Relaxed structures: P21/c Ba3P14(10-1) on Pmn21 Cu2CdSiS4(110)

1 cell of Ba3P14(10-1) on 2 of Cu2CdSiS4(110), with [101] along [1-10]; the film is strained by −0.6% and −4.2% in the plane and +2.3% along its normal. The learned potential PET-MAD placed the film on the substrate, for up to three pairs of terminations. DFT then relaxed up to 6 Å on each side of the interface, with the rest of the substrate held and the rest of the film rigid, and the same atoms of each slab alone.

The interface (18 Ba, 20 Cd, 40 Cu, 84 P, 80 S and 20 Si atoms), relaxed in r2SCAN+rVV10:
262
Lattice="0 9.9296 0 -12.447 0 0 0 0 60.48" pbc="T T F"
S -8.829 6.314 7.176
S -2.605 6.314 7.176
S -11.551 8.89 7.669
S -5.327 8.89 7.669
Cd -6.475 6.706 7.808
Cd -0.251 6.706 7.808
Cu -9.447 8.234 8.135
Cu -3.223 8.234 8.135
S -8.593 3.045 8.287
S -2.369 3.045 8.287
Si -9.297 4.959 8.769
Si -3.074 4.959 8.769
S -11.453 4.838 8.887
S -5.229 4.838 8.887
Cu -6.518 3.002 8.976
Cu -0.294 3.002 8.976
S -8.273 9.624 9.402
S -2.05 9.624 9.402
Si -12.363 9.465 9.549
Si -6.139 9.465 9.549
S -11.508 1.444 9.94
S -5.284 1.444 9.94
Cu -9.206 1.719 10.01
Cu -2.983 1.719 10.01
S -8.517 5.658 10.674
S -2.293 5.658 10.674
Cu -6.228 5.879 10.684
Cu -0.004 5.879 10.684
Cd -9.304 8.039 11.148
Cd -3.08 8.039 11.148
S -11.856 8.066 11.113
S -5.633 8.066 11.113
Cd -12.436 2.332 12.139
Cd -6.213 2.332 12.139
S -8.736 2.282 12.164
S -2.512 2.282 12.164
Cu -9.338 4.461 12.466
Cu -3.114 4.461 12.466
S -11.607 4.693 12.52
S -5.383 4.693 12.52
Cu -6.226 8.81 13.193
Cu -0.003 8.81 13.193
S -8.495 8.902 13.414
S -2.271 8.902 13.414
Si -9.293 0.931 13.728
Si -3.07 0.931 13.728
S -11.425 0.811 13.87
S -5.202 0.811 13.87
S -8.313 5.447 14.259
S -2.09 5.447 14.259
Si -12.405 5.327 14.4
Si -6.181 5.327 14.4
S -11.607 7.286 14.715
S -5.383 7.286 14.715
Cu -9.338 7.378 14.935
Cu -3.114 7.378 14.935
S -8.495 1.565 15.608
S -2.271 1.565 15.608
Cu -6.226 1.798 15.662
Cu -0.003 1.798 15.662
Cd -9.317 3.945 16.033
Cd -3.093 3.945 16.033
S -11.852 3.991 15.979
S -5.629 3.991 15.979
Cd -12.428 8.098 16.992
S -8.74 8.053 17.046
Cd -6.205 8.098 16.992
S -2.517 8.053 17.046
Cu -9.338 0.317 17.363
Cu -3.114 0.317 17.363
S -11.607 0.549 17.416
S -5.383 0.549 17.416
Cu -6.226 4.666 18.09
Cu -0.003 4.666 18.09
S -8.495 4.758 18.31
S -2.271 4.758 18.31
Si -9.293 6.716 18.625
Si -3.07 6.716 18.625
S -11.425 6.597 18.766
S -5.202 6.597 18.766
S -8.313 1.303 19.155
S -2.09 1.303 19.155
Si -12.405 1.183 19.296
Si -6.181 1.183 19.296
S -11.607 3.142 19.611
S -5.383 3.142 19.611
Cu -9.338 3.233 19.832
Cu -3.114 3.233 19.832
S -8.495 7.35 20.505
S -2.271 7.35 20.505
Cu -6.226 7.583 20.558
Cu -0.003 7.583 20.558
Cd -9.317 9.73 20.93
Cd -3.093 9.73 20.93
S -11.852 9.776 20.875
S -5.629 9.776 20.875
S -8.74 3.908 21.942
S -2.517 3.908 21.942
Cd -12.428 3.954 21.888
Cd -6.205 3.954 21.888
Cu -9.338 6.102 22.259
Cu -3.114 6.102 22.259
S -11.607 6.334 22.313
S -5.383 6.334 22.313
Cu -6.226 0.522 22.986
Cu -0.003 0.522 22.986
S -8.495 0.613 23.207
S -2.271 0.613 23.207
Si -9.293 2.572 23.521
Si -3.07 2.572 23.521
S -11.425 2.452 23.663
S -5.202 2.452 23.663
S -8.313 7.088 24.052
S -2.09 7.088 24.052
Si -12.405 6.968 24.193
Si -6.181 6.968 24.193
S -11.607 8.927 24.508
S -5.383 8.927 24.508
Cu -9.338 9.019 24.728
Cu -3.114 9.019 24.728
S -8.495 3.206 25.401
S -2.271 3.206 25.401
Cu -6.226 3.439 25.455
Cu -0.003 3.439 25.455
S -11.844 5.614 25.75
Cd -9.326 5.558 25.778
S -5.633 5.636 25.784
Cd -3.127 5.562 25.75
Cd -12.435 9.785 26.731
S -8.733 9.848 26.734
Cd -6.204 9.865 26.731
S -2.519 9.765 26.842
Cu -3.205 2.053 27.236
S -11.568 2.18 27.15
S -5.479 2.316 27.348
Cu -9.261 2.132 27.374
Cu -6.187 6.249 27.948
Cu -12.325 6.265 27.893
S -8.456 6.448 27.974
S -2.174 6.409 27.965
Si -9.175 8.444 28.271
S -5.164 8.238 28.45
S -11.319 8.254 28.397
Si -3.03 8.321 28.355
Si -12.387 2.765 29.016
S -2.11 2.99 29.039
Cu -3.37 4.84 28.985
S -8.416 3.037 29.309
Si -6.276 3.029 29.275
S -11.713 4.709 29.453
Cu -9.403 5.134 29.609
S -5.449 4.94 29.678
Cu -6.019 9.809 29.736
S -8.136 9.14 29.981
Cd -3.335 1.101 30.077
Cu -0.081 8.984 30.182
S -2.337 8.801 30.307
S -11.986 1.353 30.584
S -5.586 1.729 30.88
P -9.765 6.616 31.36
Cd -9.701 0.199 31.547
P -11.785 7.399 31.695
Ba -10.777 3.654 32.208
P -0.299 6.046 33.132
P -11.457 9.049 33.067
P -7.349 3.223 33.388
P -9.252 6.406 33.407
P -8.168 1.173 33.556
Ba -3.033 4.238 33.569
P -2.139 1.301 34.324
P -10.225 8.032 34.54
P -11.165 5.971 34.634
P -0.244 2.269 34.848
P -9.154 2.776 34.773
P -5.707 3.186 34.758
P -6.9 0.031 34.862
Ba -1.131 8.284 35.413
Ba -7.392 5.647 35.947
P -0.823 3.999 36.061
P -6.414 1.686 36.196
P -2.991 1.248 36.322
P -11.94 0.928 36.408
P -4.758 7.92 36.601
P -8.337 2.63 36.736
P -3.978 5.786 36.858
Ba -9.143 9.455 37.252
P -2.124 2.974 37.448
P -1.216 0.914 37.709
P -9.96 6.263 37.825
P -2.985 7.481 37.923
P -6.402 8.029 38.006
P -11.892 7.188 38.211
P -5.313 4.885 38.304
Ba -11.067 3.18 38.631
Ba -4.841 0.712 39.144
P -5.693 6.659 39.544
P -11.465 8.947 39.457
P -0.199 5.811 39.736
P -9.21 6.275 39.834
P -3.74 7.565 39.936
P -7.368 2.978 39.973
P -8.191 0.873 40.221
Ba -2.963 4.429 40.545
P -10.175 7.989 40.884
P -10.996 5.879 41.126
P -2.181 1.286 41.157
P -9.154 2.584 41.271
P -5.725 3.045 41.366
P -0.234 2.2 41.558
P -6.899 9.838 41.644
Ba -1.078 8.15 41.954
Ba -7.305 5.679 42.477
P -0.626 3.963 42.803
P -6.474 1.669 42.891
P -11.961 0.835 43.097
P -2.951 1.307 43.164
P -8.41 2.6 43.282
P -4.746 7.905 43.316
P -3.977 5.768 43.575
Ba -9.18 9.368 43.893
P -1.966 3.019 44.207
P -1.173 0.892 44.47
P -9.952 6.212 44.507
P -2.967 7.472 44.615
P -6.402 7.978 44.691
P -11.892 7.136 44.896
P -5.313 4.834 44.988
Ba -11.067 3.129 45.316
Ba -4.841 0.661 45.829
P -11.465 8.896 46.141
P -5.693 6.607 46.229
P -0.199 5.76 46.421
P -9.21 6.224 46.519
P -3.749 7.506 46.624
P -7.368 2.927 46.658
P -8.205 0.829 46.882
Ba -2.965 4.351 47.249
P -2.094 1.208 47.642
P -10.181 7.935 47.563
P -10.994 5.819 47.832
P -9.155 2.526 48.001
P -5.701 2.939 48.027
P -0.18 2.13 48.222
P -6.884 9.752 48.272
Ba -1.239 8.105 48.563
Ba -7.267 5.522 49.107
P -6.452 1.573 49.544
P -0.676 3.844 49.472
P -2.978 1.213 49.583
P -12.041 0.681 49.745
P -4.853 7.711 49.926
P -8.38 2.504 50.015
P -4.127 5.568 50.326
Ba -9.233 9.433 50.323
P -2.078 2.879 50.786
P -1.283 0.804 51.048
P -3.099 7.272 51.329
P -6.523 7.904 51.322
P -5.473 4.728 51.775
Ba -4.53 0.416 52.12
P -5.851 6.548 52.92
P -3.856 7.362 53.327

The strained slab of P21/c Ba3P14(10-1) alone (18 Ba and 84 P atoms), relaxed in r2SCAN+rVV10:
102
Lattice="0 9.9296 0 -12.447 0 0 0 0 35.84" pbc="T T F"
P -10.094 6.44 6.797
P -12.077 7.263 7.196
Ba -10.773 3.489 8.053
P -11.689 9.07 8.357
P -0.316 5.916 8.796
P -9.324 6.53 8.793
P -7.461 3.031 9.075
P -8.216 0.939 9.345
Ba -2.984 4.362 9.816
P -10.346 8.221 9.795
P -2.143 1.356 10.105
P -11.107 6.067 10.208
P -5.786 3.195 10.393
P -9.187 2.599 10.526
P -0.218 2.263 10.613
P -6.809 0.036 10.694
Ba -1.045 8.276 11.028
Ba -7.477 5.669 11.545
P -6.378 1.766 11.946
P -0.658 4.015 11.876
P -2.959 1.334 12.112
P -11.938 0.902 12.154
P -4.742 7.931 12.311
P -8.324 2.659 12.475
P -3.965 5.808 12.608
Ba -9.164 9.44 12.838
P -2.021 3.031 13.239
P -1.199 0.922 13.473
P -9.958 6.268 13.526
P -2.957 7.508 13.632
P -6.398 8.03 13.709
P -11.887 7.188 13.914
P -5.308 4.886 14.007
Ba -11.063 3.181 14.334
Ba -4.836 0.713 14.847
P -5.689 6.659 15.247
P -11.461 8.948 15.16
P -0.195 5.811 15.44
P -9.205 6.276 15.537
P -3.736 7.565 15.639
P -7.363 2.978 15.677
P -8.187 0.873 15.925
Ba -2.959 4.429 16.248
P -10.17 7.99 16.588
P -10.992 5.879 16.829
P -2.176 1.286 16.86
P -9.15 2.585 16.974
P -5.721 3.046 17.069
P -0.23 2.2 17.261
P -6.895 9.838 17.347
Ba -1.074 8.15 17.657
Ba -7.3 5.679 18.181
P -0.622 3.964 18.506
P -6.47 1.669 18.594
P -11.957 0.836 18.801
P -2.947 1.308 18.867
P -8.405 2.6 18.985
P -4.741 7.906 19.019
P -3.973 5.768 19.278
Ba -9.175 9.369 19.596
P -1.962 3.019 19.91
P -1.168 0.893 20.173
P -9.948 6.213 20.21
P -2.962 7.473 20.318
P -6.398 7.979 20.394
P -11.887 7.137 20.599
P -5.308 4.834 20.692
Ba -11.063 3.13 21.019
Ba -4.836 0.662 21.532
P -11.461 8.897 21.845
P -5.689 6.608 21.932
P -0.195 5.76 22.124
P -9.205 6.225 22.222
P -3.745 7.506 22.328
P -7.363 2.927 22.362
P -8.2 0.83 22.585
Ba -2.96 4.351 22.953
P -2.09 1.209 23.345
P -10.176 7.935 23.266
P -10.99 5.82 23.535
P -9.15 2.526 23.704
P -5.696 2.939 23.73
P -0.176 2.13 23.925
P -6.879 9.753 23.976
Ba -1.234 8.106 24.267
Ba -7.262 5.523 24.811
P -6.448 1.573 25.248
P -0.671 3.844 25.175
P -2.973 1.214 25.287
P -12.036 0.682 25.448
P -4.848 7.711 25.629
P -8.375 2.504 25.719
P -4.123 5.568 26.029
Ba -9.228 9.433 26.026
P -2.074 2.879 26.489
P -1.278 0.804 26.751
P -3.095 7.273 27.032
P -6.519 7.904 27.026
P -5.469 4.728 27.478
Ba -4.526 0.416 27.824
P -5.846 6.548 28.623
P -3.852 7.362 29.03
